Relaxed surfaces of ThNi2P2 (Pnma)

Miller indices refer to the conventional cell with roughly a = 8.3 Å, b = 3.9 Å, c = 9.8 Å. A slab's termination, or an adsorbate's site, needn't be the most stable one. Unless it was free, the lattice is the bulk crystal's, which may come from another functional.

A (201) slab with N added as an adsorbate (1 N, 32 Ni, 32 P and 16 Th atoms), relaxed in RPBE with the first 46 atoms held:
81
Lattice="7.8843 0 0 0 21.4113 0 0 0 23.1413" pbc="T T F"
P 0.986 15.132 6.935
P 4.928 15.132 6.935
Ni 0.986 17.466 7.002
Ni 4.928 17.466 7.002
Th 0.986 20.577 7.018
Th 4.928 20.577 7.018
P 2.957 18.453 7.274
P 6.899 18.453 7.274
Ni 2.957 16.027 7.529
Ni 6.899 16.027 7.529
Th 2.957 13.069 7.889
Th 6.899 13.069 7.889
P 2.957 1.107 7.953
P 6.899 1.107 7.953
P 2.957 9.424 8.131
P 6.899 9.424 8.131
P 0.986 6.091 8.329
P 4.928 6.091 8.329
Ni 0.986 10.485 8.333
Ni 4.928 10.485 8.333
Ni 2.957 7.202 8.358
Ni 6.899 7.202 8.358
Th 2.957 3.961 8.624
Th 6.899 3.961 8.624
Ni 2.957 20.176 8.969
Ni 6.899 20.176 8.969
Ni 0.986 1.235 9.21
Ni 4.928 1.235 9.21
P 2.957 15.277 9.695
P 6.899 15.277 9.695
Th 0.986 17.575 9.812
Th 4.928 17.575 9.812
Ni 2.957 10.876 9.915
Ni 6.899 10.876 9.915
P 0.986 12.084 9.939
P 4.928 12.084 9.939
P 0.986 20.483 10.04
P 4.928 20.483 10.04
Ni 0.986 14.292 10.214
Ni 4.928 14.292 10.214
Th 0.986 8.31 10.427
Th 4.928 8.31 10.427
P 0.986 2.96 10.615
P 4.928 2.96 10.615
Ni 0.986 5.241 10.576
Ni 4.928 5.241 10.576
P 2.943 6.162 11.349
P 6.912 6.162 11.349
Ni 2.971 3.839 11.516
Ni 6.885 3.839 11.516
Th 2.955 0.752 11.596
Th 6.9 0.752 11.596
Ni 2.889 16.187 11.89
Ni 6.966 16.187 11.89
P 2.918 9.956 12.077
P 6.938 9.956 12.077
Ni 0.985 19.552 12.121
Ni 4.928 19.55 12.127
P 4.927 15.397 12.201
P 2.96 18.385 12.158
P 6.895 18.385 12.158
Th 3.104 12.92 12.267
Th 6.75 12.92 12.267
P 0.985 15.144 12.393
Ni 2.848 7.728 12.954
Ni 7.007 7.728 12.954
Ni 4.928 10.396 13.006
Ni 0.986 9.601 13.065
N 4.927 12.295 13.29
Ni 0.985 1.973 13.461
Ni 4.928 1.987 13.457
Th 0.986 5.037 13.458
Th 4.928 5.228 13.456
P 4.928 8.228 13.593
Ni 2.955 20.111 13.609
Ni 6.901 20.111 13.609
P 0.985 21.188 13.747
P 4.928 21.196 13.743
P 2.99 3.042 13.757
P 6.865 3.042 13.757
P 0.985 7.744 14.198

A (201) slab with N added as an adsorbate (1 N, 32 Ni, 32 P and 16 Th atoms), relaxed in RPBE with the first 44 atoms held:
81
Lattice="7.8843 0 0 0 21.4113 0 0 0 23.1413" pbc="T T F"
P 0.986 7.765 6.512
P 4.928 7.765 6.512
P 2.957 2.965 6.896
P 6.899 2.965 6.896
P 0.986 21.122 6.872
P 4.928 21.122 6.872
Ni 2.957 20.059 7.03
Ni 6.899 20.059 7.03
Ni 0.986 1.905 7.115
Ni 4.928 1.905 7.115
Th 0.986 5.033 7.172
Th 4.928 5.033 7.172
Ni 2.957 7.813 7.645
Ni 6.899 7.813 7.645
Ni 0.986 9.618 7.619
Ni 4.928 9.618 7.619
P 0.986 15.202 8.274
P 4.928 15.202 8.274
P 2.957 10.064 8.521
P 6.899 10.064 8.521
P 2.957 18.365 8.506
P 6.899 18.365 8.506
Ni 0.986 19.526 8.524
Ni 4.928 19.526 8.524
Th 2.957 13.006 8.638
Th 6.899 13.006 8.638
Ni 2.957 16.173 8.809
Ni 6.899 16.173 8.809
Th 2.957 0.744 9.022
Th 6.899 0.744 9.022
Ni 2.957 3.813 9.17
Ni 6.899 3.813 9.17
P 2.957 6.093 9.21
P 6.899 6.093 9.21
P 0.986 2.96 10.026
P 4.928 2.96 10.026
Ni 0.986 5.241 10.066
Ni 4.928 5.241 10.066
Th 0.986 8.31 10.214
Th 4.928 8.31 10.214
Ni 0.986 14.292 10.427
Ni 4.928 14.292 10.427
P 0.986 20.483 10.602
P 4.928 20.483 10.602
Ni 2.957 10.841 10.661
Ni 6.899 10.844 10.66
P 0.986 12.033 10.701
P 4.928 12.033 10.701
Th 0.98 17.332 10.732
Th 4.934 17.332 10.732
P 2.957 15.179 10.947
P 6.899 15.178 10.953
Ni 2.957 19.482 11.025
Ni 6.899 19.482 11.029
Ni 1.011 1.287 11.536
Ni 4.902 1.287 11.536
Th 6.899 3.982 12.039
Th 2.957 4.073 12.02
P 0.973 6.143 12.309
P 4.941 6.143 12.309
Ni 2.957 7.238 12.32
Ni 6.899 7.245 12.321
Ni 0.986 10.475 12.307
Ni 4.927 10.475 12.307
P 2.957 9.453 12.529
P 6.899 9.457 12.529
P 6.899 1.212 12.757
P 2.957 1.363 12.765
Th 2.957 12.952 12.768
Th 6.899 12.956 12.769
P 2.957 18.254 13.014
Ni 2.957 15.89 13.126
Ni 6.899 15.895 13.123
P 6.899 18.311 13.097
Th 1.031 20.497 13.415
Th 4.883 20.497 13.415
Ni 0.983 17.346 13.574
Ni 4.93 17.346 13.574
P 0.985 15.015 13.719
P 4.928 15.015 13.719
N 2.957 0.17 14.021

A (201) slab (32 Ni, 32 P and 16 Th atoms), relaxed in RPBE with the first 46 atoms held:
80
Lattice="7.8843 0 0 0 21.4113 0 0 0 23.1413" pbc="T T F"
P 0.986 15.132 6.935
P 4.928 15.132 6.935
Ni 0.986 17.466 7.002
Ni 4.928 17.466 7.002
Th 0.986 20.577 7.018
Th 4.928 20.577 7.018
P 2.957 18.453 7.274
P 6.899 18.453 7.274
Ni 2.957 16.027 7.529
Ni 6.899 16.027 7.529
Th 2.957 13.069 7.889
Th 6.899 13.069 7.889
P 2.957 1.107 7.953
P 6.899 1.107 7.953
P 2.957 9.424 8.131
P 6.899 9.424 8.131
P 0.986 6.091 8.329
P 4.928 6.091 8.329
Ni 0.986 10.485 8.333
Ni 4.928 10.485 8.333
Ni 2.957 7.202 8.358
Ni 6.899 7.202 8.358
Th 2.957 3.961 8.624
Th 6.899 3.961 8.624
Ni 2.957 20.176 8.969
Ni 6.899 20.176 8.969
Ni 0.986 1.235 9.21
Ni 4.928 1.235 9.21
P 2.957 15.277 9.695
P 6.899 15.277 9.695
Th 0.986 17.575 9.812
Th 4.928 17.575 9.812
Ni 2.957 10.876 9.915
Ni 6.899 10.876 9.915
P 0.986 12.084 9.939
P 4.928 12.084 9.939
P 0.986 20.483 10.04
P 4.928 20.483 10.04
Ni 0.986 14.292 10.214
Ni 4.928 14.292 10.214
Th 0.986 8.31 10.427
Th 4.928 8.31 10.427
P 0.986 2.96 10.615
P 4.928 2.96 10.615
Ni 0.986 5.241 10.576
Ni 4.928 5.241 10.576
P 2.957 6.197 11.404
P 6.899 6.197 11.404
Ni 2.957 3.836 11.519
Ni 6.899 3.836 11.519
Th 2.957 0.742 11.614
Th 6.899 0.742 11.614
Ni 2.957 16.116 11.92
Ni 6.899 16.116 11.92
Th 2.957 12.985 12.015
Th 6.899 12.985 12.015
P 2.957 10.069 12.12
P 6.899 10.069 12.12
P 2.957 18.331 12.138
P 6.899 18.331 12.138
Ni 0.986 19.511 12.112
Ni 4.928 19.511 12.112
P 0.986 15.162 12.396
P 4.928 15.162 12.396
Ni 2.957 7.851 13.018
Ni 6.899 7.851 13.018
Ni 0.986 9.645 13.031
Ni 4.928 9.645 13.03
Ni 0.986 1.9 13.529
Ni 4.928 1.9 13.529
Th 0.986 5.044 13.459
Th 4.928 5.044 13.458
Ni 2.957 20.047 13.599
Ni 6.899 20.047 13.599
P 2.957 2.97 13.76
P 6.899 2.97 13.76
P 0.986 21.117 13.755
P 4.928 21.117 13.755
P 0.986 7.784 14.133
P 4.928 7.784 14.133
